Relaxed structures from a DFT study of CH3CH2CH adsorbed on Si-terminated ZrSi2(021) (axes c < a < b)

They can include metastable forms and reference structures, such as a clean host or a free molecule. Learned potentials proposed many of the starting structures, and made any amorphous part.

A slab (C3H6Si36Zr18), relaxed in rev-vdW-DF2 with the first 30 atoms held:
63
Lattice="9.9472 0 0 -3.7619 9.2084 0 0 0 25" pbc="T T F"
Si 2.498 0.55 6
Si 4.559 3.619 6
Si 6.621 6.689 6
Si 7.399 1.712 6.352
Si -0.487 4.781 6.352
Si 1.575 7.851 6.352
Zr 9.669 0.187 7.045
Zr 1.783 3.256 7.045
Zr 3.845 6.326 7.045
Zr 4.782 1.242 7.301
Zr 6.844 4.311 7.301
Zr -1.041 7.381 7.301
Si -0.833 2.787 7.994
Si 1.229 5.856 7.994
Si 3.291 8.926 7.994
Si 2.007 0.879 8.345
Si 4.068 3.949 8.345
Si 6.13 7.018 8.345
Si 5.917 2.707 9.291
Si -1.969 5.777 9.291
Si 0.093 8.846 9.291
Si 8.756 0.8 9.642
Si 0.871 3.869 9.642
Si 2.932 6.939 9.642
Zr 3.141 2.345 10.335
Zr 5.202 5.414 10.335
Zr -2.683 8.484 10.335
Zr 6.14 0.33 10.591
Zr 8.202 3.4 10.591
Zr 0.316 6.469 10.591
Si 0.514 1.891 11.278
Si 2.568 4.947 11.278
Si 4.635 8.02 11.283
Si -2.462 6.107 11.639
Si 5.394 3.051 11.655
Si -0.419 9.2 11.654
Si 7.226 1.826 12.592
Si -0.656 4.894 12.599
Si 1.407 7.968 12.594
Si 2.271 2.936 12.997
Si 4.31 5.996 12.988
Si -3.56 9.102 12.989
Zr 4.565 1.392 13.638
Zr 6.617 4.44 13.61
Zr -1.252 7.547 13.611
Zr -0.386 2.501 13.864
Zr 1.662 5.553 13.861
Zr 3.728 8.63 13.964
Si 1.833 1.016 14.527
Si 3.872 4.063 14.536
Si 6.048 7.083 14.455
Si 7.024 1.984 14.922
Si -0.883 5.049 14.938
Si 1.178 8.097 14.925
C 4.951 7.677 15.801
H 4.295 6.857 16.147
H 9.776 0.2 16.558
C 5.417 8.566 16.944
H 4.536 9.017 17.438
H -2.786 7.396 17.525
C 6.241 7.795 17.983
H 5.671 6.943 18.384
H -3.419 8.444 18.823

A slab (C3H6Si36Zr18), relaxed in rev-vdW-DF2 with the first 30 atoms held:
63
Lattice="9.9472 0 0 -3.7619 9.2084 0 0 0 25" pbc="T T F"
Si 2.498 0.55 6
Si 4.559 3.619 6
Si 6.621 6.689 6
Si 7.399 1.712 6.352
Si -0.487 4.781 6.352
Si 1.575 7.851 6.352
Zr 9.669 0.187 7.045
Zr 1.783 3.256 7.045
Zr 3.845 6.326 7.045
Zr 4.782 1.242 7.301
Zr 6.844 4.311 7.301
Zr -1.041 7.381 7.301
Si -0.833 2.787 7.994
Si 1.229 5.856 7.994
Si 3.291 8.926 7.994
Si 2.007 0.879 8.345
Si 4.068 3.949 8.345
Si 6.13 7.018 8.345
Si 5.917 2.707 9.291
Si -1.969 5.777 9.291
Si 0.093 8.846 9.291
Si 8.756 0.8 9.642
Si 0.871 3.869 9.642
Si 2.932 6.939 9.642
Zr 3.141 2.345 10.335
Zr 5.202 5.414 10.335
Zr -2.683 8.484 10.335
Zr 6.14 0.33 10.591
Zr 8.202 3.4 10.591
Zr 0.316 6.469 10.591
Si 0.51 1.881 11.283
Si 2.576 4.961 11.278
Si 4.63 8.016 11.278
Si -0.4 9.177 11.639
Si 5.405 3.06 11.654
Si -2.491 6.12 11.655
Si 7.232 1.829 12.594
Si -0.658 4.894 12.59
Si 1.406 7.963 12.599
Si 2.264 2.962 12.99
Si 4.334 6.004 12.997
Si -3.574 9.066 12.989
Zr 4.573 1.407 13.611
Zr 6.628 4.46 13.639
Zr -1.267 7.509 13.611
Zr 1.676 5.569 13.865
Zr 3.724 8.622 13.861
Zr -0.393 2.49 13.966
Si 1.922 0.947 14.452
Si 3.893 4.085 14.53
Si 5.933 7.131 14.536
Si 7.004 1.958 14.925
Si -0.862 5.053 14.92
Si 1.18 8.118 14.939
C 0.829 1.516 15.812
H 0.174 0.686 16.135
H 1.83 3.263 16.623
C 1.29 2.371 16.985
H -0.585 3.418 17.381
H 2.03 1.799 17.58
C 0.147 2.788 17.911
H -0.39 1.905 18.293
H 0.525 3.357 18.773

A slab (C3H6Si36Zr18), relaxed in rev-vdW-DF2 with the first 30 atoms held:
63
Lattice="9.9472 0 0 -3.7619 9.2084 0 0 0 25" pbc="T T F"
Si 2.498 0.55 6
Si 4.559 3.619 6
Si 6.621 6.689 6
Si 7.399 1.712 6.352
Si -0.487 4.781 6.352
Si 1.575 7.851 6.352
Zr 9.669 0.187 7.045
Zr 1.783 3.256 7.045
Zr 3.845 6.326 7.045
Zr 4.782 1.242 7.301
Zr 6.844 4.311 7.301
Zr -1.041 7.381 7.301
Si -0.833 2.787 7.994
Si 1.229 5.856 7.994
Si 3.291 8.926 7.994
Si 2.007 0.879 8.345
Si 4.068 3.949 8.345
Si 6.13 7.018 8.345
Si 5.917 2.707 9.291
Si -1.969 5.777 9.291
Si 0.093 8.846 9.291
Si 8.756 0.8 9.642
Si 0.871 3.869 9.642
Si 2.932 6.939 9.642
Zr 3.141 2.345 10.335
Zr 5.202 5.414 10.335
Zr -2.683 8.484 10.335
Zr 6.14 0.33 10.591
Zr 8.202 3.4 10.591
Zr 0.316 6.469 10.591
Si 0.514 1.883 11.297
Si 2.576 4.952 11.283
Si 4.635 8.022 11.278
Si 5.413 3.04 11.647
Si -0.409 9.192 11.644
Si -2.491 6.123 11.672
Si 7.268 1.837 12.608
Si -0.669 4.898 12.61
Si 1.411 7.937 12.597
Si 2.281 2.928 12.957
Si 4.298 6.009 13.015
Si -3.585 9.091 13.016
Zr 4.573 1.377 13.606
Zr 6.581 4.448 13.637
Zr -1.277 7.574 13.618
Zr 1.638 5.479 13.894
Zr 3.707 8.644 13.892
Zr -0.318 2.574 13.971
Si 1.886 0.98 14.441
Si 3.907 4.043 14.485
Si 5.905 7.171 14.541
Si 7.023 1.989 14.937
Si 1.174 8.048 14.933
Si -1.106 5.223 15.009
C 0.315 4.193 15.641
H 1.233 4.747 15.983
H -0.222 2.095 16.162
C 0.049 3.086 16.657
H 2.137 2.57 16.987
H -0.858 3.299 17.25
C 1.234 2.797 17.574
H 1.025 1.94 18.23
H 1.444 3.675 18.203

A slab (C3H6Si36Zr18), relaxed in rev-vdW-DF2 with the first 30 atoms held:
63
Lattice="9.9472 0 0 -3.7619 9.2084 0 0 0 25" pbc="T T F"
Si 2.498 0.55 6
Si 4.559 3.619 6
Si 6.621 6.689 6
Si 7.399 1.712 6.352
Si -0.487 4.781 6.352
Si 1.575 7.851 6.352
Zr 9.669 0.187 7.045
Zr 1.783 3.256 7.045
Zr 3.845 6.326 7.045
Zr 4.782 1.242 7.301
Zr 6.844 4.311 7.301
Zr -1.041 7.381 7.301
Si -0.833 2.787 7.994
Si 1.229 5.856 7.994
Si 3.291 8.926 7.994
Si 2.007 0.879 8.345
Si 4.068 3.949 8.345
Si 6.13 7.018 8.345
Si 5.917 2.707 9.291
Si -1.969 5.777 9.291
Si 0.093 8.846 9.291
Si 8.756 0.8 9.642
Si 0.871 3.869 9.642
Si 2.932 6.939 9.642
Zr 3.141 2.345 10.335
Zr 5.202 5.414 10.335
Zr -2.683 8.484 10.335
Zr 6.14 0.33 10.591
Zr 8.202 3.4 10.591
Zr 0.316 6.469 10.591
Si 0.513 1.879 11.28
Si 2.578 4.956 11.281
Si 4.636 8.024 11.274
Si 5.398 3.05 11.652
Si -2.482 6.121 11.675
Si -0.423 9.202 11.651
Si 7.227 1.837 12.602
Si -0.635 4.874 12.591
Si 1.394 7.967 12.602
Si 2.254 2.942 12.947
Si 4.308 6.023 13.006
Si -3.594 9.069 12.998
Zr 4.552 1.399 13.627
Zr 6.593 4.462 13.637
Zr -1.281 7.573 13.621
Zr -0.375 2.505 13.921
Zr 1.66 5.535 13.898
Zr 3.708 8.64 13.875
Si 1.833 0.99 14.455
Si 3.9 4.055 14.473
Si 5.913 7.169 14.536
Si 7.025 1.985 14.941
Si -0.999 5.146 14.947
Si 1.175 8.085 14.944
H 1.431 4.155 15.53
C 0.305 4.031 15.665
C 0.137 3.76 17.174
H 0.831 1.691 17.253
H -0.916 3.492 17.372
H 2.114 2.896 17.493
C 1.059 2.665 17.711
H 0.329 4.69 17.739
H 0.95 2.571 18.802

A slab (C3H6Si36Zr18), relaxed in rev-vdW-DF2 with the first 30 atoms held:
63
Lattice="9.9472 0 0 -3.7619 9.2084 0 0 0 25" pbc="T T F"
Si 2.498 0.55 6
Si 4.559 3.619 6
Si 6.621 6.689 6
Si 7.399 1.712 6.352
Si -0.487 4.781 6.352
Si 1.575 7.851 6.352
Zr 9.669 0.187 7.045
Zr 1.783 3.256 7.045
Zr 3.845 6.326 7.045
Zr 4.782 1.242 7.301
Zr 6.844 4.311 7.301
Zr -1.041 7.381 7.301
Si -0.833 2.787 7.994
Si 1.229 5.856 7.994
Si 3.291 8.926 7.994
Si 2.007 0.879 8.345
Si 4.068 3.949 8.345
Si 6.13 7.018 8.345
Si 5.917 2.707 9.291
Si -1.969 5.777 9.291
Si 0.093 8.846 9.291
Si 8.756 0.8 9.642
Si 0.871 3.869 9.642
Si 2.932 6.939 9.642
Zr 3.141 2.345 10.335
Zr 5.202 5.414 10.335
Zr -2.683 8.484 10.335
Zr 6.14 0.33 10.591
Zr 8.202 3.4 10.591
Zr 0.316 6.469 10.591
Si 0.513 1.882 11.299
Si 2.577 4.952 11.281
Si 4.635 8.022 11.28
Si 5.412 3.04 11.648
Si -0.411 9.192 11.645
Si -2.492 6.123 11.673
Si 7.267 1.836 12.607
Si -0.669 4.899 12.607
Si 1.409 7.939 12.597
Si 2.28 2.928 12.953
Si 4.297 6.009 13.014
Si -3.583 9.091 13.021
Zr 4.571 1.378 13.608
Zr 6.58 4.449 13.637
Zr -1.277 7.573 13.621
Zr 1.636 5.481 13.889
Zr 3.707 8.643 13.89
Zr -0.319 2.577 13.966
Si 1.885 0.986 14.45
Si 3.903 4.042 14.488
Si 5.902 7.166 14.542
Si 7.02 1.988 14.934
Si 1.174 8.049 14.934
Si -1.099 5.222 15.01
C 0.346 4.206 15.63
H 1.244 4.794 15.975
H -0.355 2.184 16.214
C 0.132 3.105 16.663
H 1.114 2.739 17.004
H 8.197 3.803 17.518
C -0.749 3.493 17.855
H -0.296 4.334 18.4
H -0.867 2.647 18.549
